Relaxed structures from a DFT study of MoO2Cl2 adsorbed on bare β-Mo2N(001)

They can include metastable forms and reference structures, such as a clean host or a free molecule. Learned potentials proposed many of the starting structures, and made any amorphous part.

A slab (Cl2Mo65N32O2), relaxed in r2SCAN+rVV10 with the first 48 atoms held:
101
Lattice="12.0144 0 0 0 12.0144 0 0 0 27" pbc="T T F"
Mo 3.004 0 5
Mo 9.011 0 5
Mo 0 3.004 5
Mo 6.007 3.004 5
Mo 3.004 6.007 5
Mo 9.011 6.007 5
Mo 0 9.011 5
Mo 6.007 9.011 5
N 4.505 1.502 5.111
N 10.513 1.502 5.111
N 1.502 4.505 5.111
N 7.509 4.505 5.111
N 4.505 7.509 5.111
N 10.513 7.509 5.111
N 1.502 10.513 5.111
N 7.509 10.513 5.111
Mo 0 0 5.221
Mo 6.007 0 5.221
Mo 3.004 3.004 5.221
Mo 9.011 3.004 5.221
Mo 0 6.007 5.221
Mo 6.007 6.007 5.221
Mo 3.004 9.011 5.221
Mo 9.011 9.011 5.221
Mo 1.502 1.502 6.975
Mo 7.509 1.502 6.975
Mo 4.505 4.505 6.975
Mo 10.513 4.505 6.975
Mo 1.502 7.509 6.975
Mo 7.509 7.509 6.975
Mo 4.505 10.513 6.975
Mo 10.513 10.513 6.975
N 3.004 0 7.085
N 9.011 0 7.085
N 0 3.004 7.085
N 6.007 3.004 7.085
N 3.004 6.007 7.085
N 9.011 6.007 7.085
N 0 9.011 7.085
N 6.007 9.011 7.085
Mo 4.505 1.502 7.196
Mo 10.513 1.502 7.196
Mo 1.502 4.505 7.196
Mo 7.509 4.505 7.196
Mo 4.505 7.509 7.196
Mo 10.513 7.509 7.196
Mo 1.502 10.513 7.196
Mo 7.509 10.513 7.196
N 1.495 1.501 9.04
N 4.503 10.499 9.05
Mo 0.011 0.013 9.109
N 7.491 1.494 9.079
N 4.505 4.497 9.073
N 10.51 4.514 9.082
N 1.504 7.514 9.061
N 7.52 7.507 9.08
Mo 3.019 9.015 9.101
N 10.517 10.513 9.062
Mo 2.981 2.973 9.169
Mo 8.994 3.012 9.186
Mo 0.003 6.029 9.19
Mo 6.015 5.995 9.185
Mo 9.029 9.014 9.191
Mo 5.968 11.983 9.189
Mo 2.997 0.005 9.294
Mo 9.008 0.001 9.299
Mo 6.034 3.029 9.301
Mo 12.004 3.013 9.303
Mo 3.014 6.013 9.298
Mo 9.008 6.002 9.313
Mo 6.025 8.998 9.302
Mo 11.98 8.976 9.289
Mo 10.515 1.492 10.95
Mo 1.501 4.518 10.958
Mo 7.504 4.502 10.962
Mo 4.497 7.511 10.953
Mo 10.512 7.508 10.964
Mo 7.529 10.515 10.965
Mo 4.506 1.503 11.093
Mo 7.579 1.527 11.061
Mo 10.528 4.472 11.062
Mo 4.529 4.564 11.056
Mo 1.455 7.443 11.051
Mo 7.485 7.517 11.061
Mo 1.538 10.521 11.07
Mo 10.459 10.468 11.052
Mo 4.503 10.621 11.127
N 11.938 0.014 11.208
Mo 1.61 1.48 11.17
N 3.02 8.938 11.189
N 6.109 0.017 11.291
N 3.01 3.098 11.281
N 9.021 3.028 11.395
N 6.028 6.012 11.393
N 11.979 5.988 11.394
N 8.999 8.977 11.394
Mo 2.833 11.975 13.028
O 1.639 1.358 13.137
O 1.634 10.605 13.059
Cl 4.64 1.635 13.56
Cl 4.657 10.332 13.576

A slab (Cl2Mo65N32O2), relaxed in r2SCAN+rVV10 with the first 48 atoms held:
101
Lattice="12.0144 0 0 0 12.0144 0 0 0 27" pbc="T T F"
Mo 3.004 0 5
Mo 9.011 0 5
Mo 0 3.004 5
Mo 6.007 3.004 5
Mo 3.004 6.007 5
Mo 9.011 6.007 5
Mo 0 9.011 5
Mo 6.007 9.011 5
N 4.505 1.502 5.111
N 10.513 1.502 5.111
N 1.502 4.505 5.111
N 7.509 4.505 5.111
N 4.505 7.509 5.111
N 10.513 7.509 5.111
N 1.502 10.513 5.111
N 7.509 10.513 5.111
Mo 0 0 5.221
Mo 6.007 0 5.221
Mo 3.004 3.004 5.221
Mo 9.011 3.004 5.221
Mo 0 6.007 5.221
Mo 6.007 6.007 5.221
Mo 3.004 9.011 5.221
Mo 9.011 9.011 5.221
Mo 1.502 1.502 6.975
Mo 7.509 1.502 6.975
Mo 4.505 4.505 6.975
Mo 10.513 4.505 6.975
Mo 1.502 7.509 6.975
Mo 7.509 7.509 6.975
Mo 4.505 10.513 6.975
Mo 10.513 10.513 6.975
N 3.004 0 7.085
N 9.011 0 7.085
N 0 3.004 7.085
N 6.007 3.004 7.085
N 3.004 6.007 7.085
N 9.011 6.007 7.085
N 0 9.011 7.085
N 6.007 9.011 7.085
Mo 4.505 1.502 7.196
Mo 10.513 1.502 7.196
Mo 1.502 4.505 7.196
Mo 7.509 4.505 7.196
Mo 4.505 7.509 7.196
Mo 10.513 7.509 7.196
Mo 1.502 10.513 7.196
Mo 7.509 10.513 7.196
Mo 11.972 0.04 8.9
Mo 3.043 8.967 8.9
N 1.486 1.499 9.084
N 7.51 1.499 9.081
N 4.503 4.506 9.08
N 10.519 4.512 9.089
N 1.503 7.508 9.057
N 7.515 7.516 9.089
N 4.503 10.496 9.083
N 10.512 10.514 9.056
Mo 2.984 2.994 9.206
Mo 8.999 3.022 9.179
Mo 0.022 6.027 9.228
Mo 6.026 5.996 9.179
Mo 9.031 9.033 9.227
Mo 5.998 11.995 9.206
Mo 3.087 0.084 9.28
Mo 0.026 3.003 9.318
Mo 6.016 3.012 9.303
Mo 2.988 6.007 9.311
Mo 9.023 6.02 9.314
Mo 11.904 8.9 9.268
Mo 6.006 9.037 9.317
Mo 9.011 11.999 9.31
N 11.95 0.049 10.938
Mo 10.509 1.496 10.905
Mo 4.5 7.505 10.905
N 3.053 8.946 10.937
Mo 1.483 10.494 10.87
Mo 4.551 1.547 10.97
Mo 1.5 4.481 10.987
Mo 7.507 4.503 10.966
Mo 10.479 7.475 10.997
Mo 7.485 10.511 10.987
Mo 7.548 1.515 11.062
Mo 4.518 4.544 11.062
Mo 10.508 4.47 11.07
Mo 1.432 7.506 11.118
Mo 7.474 7.505 11.07
Mo 10.511 10.443 11.117
Mo 1.654 1.446 11.189
Mo 4.45 10.665 11.189
N 6.047 0.049 11.39
N 3.052 3.043 11.39
N 8.997 3.022 11.386
N 6.026 5.993 11.385
N 11.983 5.967 11.397
N 8.971 8.979 11.396
O 1.672 0.775 13.036
O 3.78 10.682 13.035
Mo 1.913 10.923 13.045
Cl 1.616 8.295 13.499
Cl 11.298 10.629 13.499

A slab (Cl2Mo65N32O2), relaxed in r2SCAN+rVV10 with the first 48 atoms held:
101
Lattice="12.0144 0 0 0 12.0144 0 0 0 27" pbc="T T F"
Mo 3.004 0 5
Mo 9.011 0 5
Mo 0 3.004 5
Mo 6.007 3.004 5
Mo 3.004 6.007 5
Mo 9.011 6.007 5
Mo 0 9.011 5
Mo 6.007 9.011 5
N 4.505 1.502 5.111
N 10.513 1.502 5.111
N 1.502 4.505 5.111
N 7.509 4.505 5.111
N 4.505 7.509 5.111
N 10.513 7.509 5.111
N 1.502 10.513 5.111
N 7.509 10.513 5.111
Mo 0 0 5.221
Mo 6.007 0 5.221
Mo 3.004 3.004 5.221
Mo 9.011 3.004 5.221
Mo 0 6.007 5.221
Mo 6.007 6.007 5.221
Mo 3.004 9.011 5.221
Mo 9.011 9.011 5.221
Mo 1.502 1.502 6.975
Mo 7.509 1.502 6.975
Mo 4.505 4.505 6.975
Mo 10.513 4.505 6.975
Mo 1.502 7.509 6.975
Mo 7.509 7.509 6.975
Mo 4.505 10.513 6.975
Mo 10.513 10.513 6.975
N 3.004 0 7.085
N 9.011 0 7.085
N 0 3.004 7.085
N 6.007 3.004 7.085
N 3.004 6.007 7.085
N 9.011 6.007 7.085
N 0 9.011 7.085
N 6.007 9.011 7.085
Mo 4.505 1.502 7.196
Mo 10.513 1.502 7.196
Mo 1.502 4.505 7.196
Mo 7.509 4.505 7.196
Mo 4.505 7.509 7.196
Mo 10.513 7.509 7.196
Mo 1.502 10.513 7.196
Mo 7.509 10.513 7.196
Mo 3.004 3.009 9.049
N 1.518 1.506 9.053
N 7.507 1.505 9.07
N 4.51 4.496 9.06
N 10.504 4.504 9.069
Mo 11.982 6.036 9.136
N 1.498 7.517 9.069
N 7.508 7.511 9.081
N 4.499 10.514 9.067
N 10.524 10.525 9.089
Mo 0.026 0.028 9.203
Mo 9.003 3.002 9.19
Mo 5.988 5.994 9.178
Mo 2.999 9.02 9.185
Mo 9.02 9.008 9.18
Mo 6.019 12.004 9.161
Mo 2.986 0.002 9.323
Mo 9.008 0.002 9.307
Mo 6.002 3.024 9.333
Mo 11.988 2.955 9.295
Mo 3.029 6.013 9.285
Mo 9.01 6.006 9.307
Mo 6.004 9.014 9.301
Mo 12.012 9.009 9.308
Mo 4.509 1.463 11.001
Mo 10.473 1.494 10.971
Mo 1.531 4.503 10.986
Mo 7.538 4.501 10.962
Mo 1.5 7.475 11.05
Mo 4.507 7.542 10.959
Mo 10.518 7.495 10.97
Mo 1.501 10.482 10.969
Mo 7.519 10.492 10.962
Mo 1.332 1.445 11.116
Mo 7.49 1.503 11.058
N 3.01 2.906 11.105
Mo 10.542 4.497 11.051
Mo 7.529 7.535 11.063
Mo 4.496 10.523 11.055
Mo 10.469 10.474 11.072
Mo 4.544 4.685 11.187
N 12.002 6.01 11.335
N 6.059 11.955 11.306
N 9.014 3.001 11.377
N 6.071 6.075 11.352
N 3.002 9.002 11.37
N 9.012 8.986 11.394
N 11.933 11.927 11.365
O 4.443 4.419 13.089
Mo 2.649 3.819 13.197
Cl 4.39 1.497 13.428
Cl 1.179 1.839 13.593
O 1.829 4.891 14.199

A slab (Cl2Mo65N32O2), relaxed in rev-vdW-DF2 with the first 48 atoms held:
101
Lattice="12.0456 0 0 0 12.0456 0 0 0 27.0702" pbc="T T F"
Mo 3.012 0 5.013
Mo 9.034 0 5.013
Mo 0 3.012 5.013
Mo 6.023 3.012 5.013
Mo 3.012 6.023 5.013
Mo 9.034 6.023 5.013
Mo 0 9.034 5.013
Mo 6.023 9.034 5.013
N 4.517 1.506 5.124
N 10.54 1.506 5.124
N 1.506 4.517 5.124
N 7.529 4.517 5.124
N 4.517 7.529 5.124
N 10.54 7.529 5.124
N 1.506 10.54 5.124
N 7.529 10.54 5.124
Mo 0 0 5.235
Mo 6.023 0 5.235
Mo 3.012 3.012 5.235
Mo 9.034 3.012 5.235
Mo 0 6.023 5.235
Mo 6.023 6.023 5.235
Mo 3.012 9.034 5.235
Mo 9.034 9.034 5.235
Mo 1.506 1.506 6.993
Mo 7.529 1.506 6.993
Mo 4.517 4.517 6.993
Mo 10.54 4.517 6.993
Mo 1.506 7.529 6.993
Mo 7.529 7.529 6.993
Mo 4.517 10.54 6.993
Mo 10.54 10.54 6.993
N 3.012 0 7.103
N 9.034 0 7.103
N 0 3.012 7.103
N 6.023 3.012 7.103
N 3.012 6.023 7.103
N 9.034 6.023 7.103
N 0 9.034 7.103
N 6.023 9.034 7.103
Mo 4.517 1.506 7.215
Mo 10.54 1.506 7.215
Mo 1.506 4.517 7.215
Mo 7.529 4.517 7.215
Mo 4.517 7.529 7.215
Mo 10.54 7.529 7.215
Mo 1.506 10.54 7.215
Mo 7.529 10.54 7.215
N 1.501 1.506 9.063
N 7.516 1.501 9.098
N 4.517 4.512 9.095
N 10.535 4.522 9.106
N 1.508 7.535 9.093
N 7.535 7.523 9.105
N 4.52 10.533 9.07
N 10.543 10.539 9.092
Mo 0.014 0.017 9.163
Mo 2.993 2.987 9.181
Mo 9.018 3.016 9.207
Mo 0 6.037 9.209
Mo 6.027 6.01 9.208
Mo 3.036 9.046 9.162
Mo 9.044 9.033 9.208
Mo 5.995 12.021 9.195
Mo 3.005 0.007 9.314
Mo 6.039 3.026 9.316
Mo 12.037 3.02 9.321
Mo 3.018 6.027 9.319
Mo 9.036 6.021 9.33
Mo 6.038 9.021 9.321
Mo 12.018 9.007 9.309
Mo 9.03 12.044 9.319
Mo 10.53 1.506 10.994
Mo 1.505 4.528 10.997
Mo 7.527 4.515 11
Mo 4.518 7.519 10.998
Mo 10.545 7.532 11.001
Mo 7.544 10.541 11.004
Mo 4.511 1.498 11.119
Mo 7.586 1.534 11.09
Mo 10.557 4.497 11.094
Mo 4.548 4.567 11.087
Mo 1.474 7.469 11.086
Mo 7.516 7.54 11.094
Mo 1.538 10.548 11.117
Mo 10.491 10.511 11.085
Mo 1.579 1.466 11.201
Mo 4.484 10.605 11.159
N 6.103 0.001 11.291
N 11.961 0.014 11.27
N 3.01 3.091 11.284
N 3.024 8.953 11.26
N 9.04 3.038 11.41
N 6.048 6.026 11.41
N 12.019 6.012 11.41
N 9.03 9.01 11.408
O 1.634 10.635 13.112
Mo 2.842 12.01 13.074
O 1.648 1.371 13.178
Cl 4.657 1.638 13.582
Cl 4.674 10.374 13.61

A slab (Cl2Mo65N32O2), relaxed in vdW-DF2 with the first 48 atoms held:
101
Lattice="12.3616 0 0 0 12.3616 0 0 0 27.7803" pbc="T T F"
Mo 3.091 0 5.144
Mo 9.271 0 5.144
Mo 0 3.091 5.144
Mo 6.181 3.091 5.144
Mo 3.091 6.181 5.144
Mo 9.271 6.181 5.144
Mo 0 9.271 5.144
Mo 6.181 9.271 5.144
N 4.635 1.545 5.259
N 10.817 1.545 5.259
N 1.545 4.635 5.259
N 7.726 4.635 5.259
N 4.635 7.726 5.259
N 10.817 7.726 5.259
N 1.545 10.817 5.259
N 7.726 10.817 5.259
Mo 0 0 5.372
Mo 6.181 0 5.372
Mo 3.091 3.091 5.372
Mo 9.271 3.091 5.372
Mo 0 6.181 5.372
Mo 6.181 6.181 5.372
Mo 3.091 9.271 5.372
Mo 9.271 9.271 5.372
Mo 1.545 1.545 7.177
Mo 7.726 1.545 7.177
Mo 4.635 4.635 7.177
Mo 10.817 4.635 7.177
Mo 1.545 7.726 7.177
Mo 7.726 7.726 7.177
Mo 4.635 10.817 7.177
Mo 10.817 10.817 7.177
N 3.091 0 7.29
N 9.271 0 7.29
N 0 3.091 7.29
N 6.181 3.091 7.29
N 3.091 6.181 7.29
N 9.271 6.181 7.29
N 0 9.271 7.29
N 6.181 9.271 7.29
Mo 4.635 1.545 7.404
Mo 10.817 1.545 7.404
Mo 1.545 4.635 7.404
Mo 7.726 4.635 7.404
Mo 4.635 7.726 7.404
Mo 10.817 7.726 7.404
Mo 1.545 10.817 7.404
Mo 7.726 10.817 7.404
N 1.548 1.553 9.329
Mo 3.097 3.082 9.336
N 4.635 4.623 9.342
N 1.539 7.729 9.336
Mo 3.082 9.259 9.302
Mo 0.019 0.028 9.449
N 7.71 1.538 9.359
Mo 9.265 3.109 9.447
N 10.817 4.649 9.361
N 7.72 7.709 9.359
Mo 9.269 9.26 9.447
N 4.622 10.792 9.357
N 10.819 10.816 9.351
Mo 0.004 6.204 9.464
Mo 6.177 6.156 9.466
Mo 6.144 12.333 9.479
Mo 3.088 0.006 9.6
Mo 9.271 0.003 9.598
Mo 6.216 3.126 9.601
Mo 12.339 3.082 9.606
Mo 3.097 6.181 9.6
Mo 9.273 6.184 9.622
Mo 12.32 9.229 9.596
Mo 6.212 9.283 9.609
Mo 10.772 1.569 11.296
Mo 1.572 4.604 11.282
Mo 7.731 4.633 11.306
Mo 4.606 7.75 11.277
Mo 10.814 7.744 11.308
Mo 7.779 10.808 11.304
Mo 4.586 1.596 11.417
Mo 7.769 1.588 11.396
Mo 10.843 4.608 11.403
Mo 4.72 4.766 11.397
Mo 1.471 7.588 11.391
Mo 7.713 7.759 11.402
N 3.102 9.197 11.435
Mo 1.643 10.757 11.426
Mo 10.803 10.801 11.391
Mo 1.493 1.362 11.512
N 3.088 3.16 11.459
Mo 4.727 11.025 11.476
N 12.213 -0.001 11.642
N 6.331 0.055 11.649
N 9.266 3.132 11.721
N 12.314 6.133 11.732
N 6.235 6.234 11.735
N 9.289 9.255 11.715
Mo 2.911 12.327 13.442
O 1.662 1.366 13.522
O 1.749 10.871 13.457
Cl 4.712 1.755 13.966
Cl 4.841 10.68 13.989
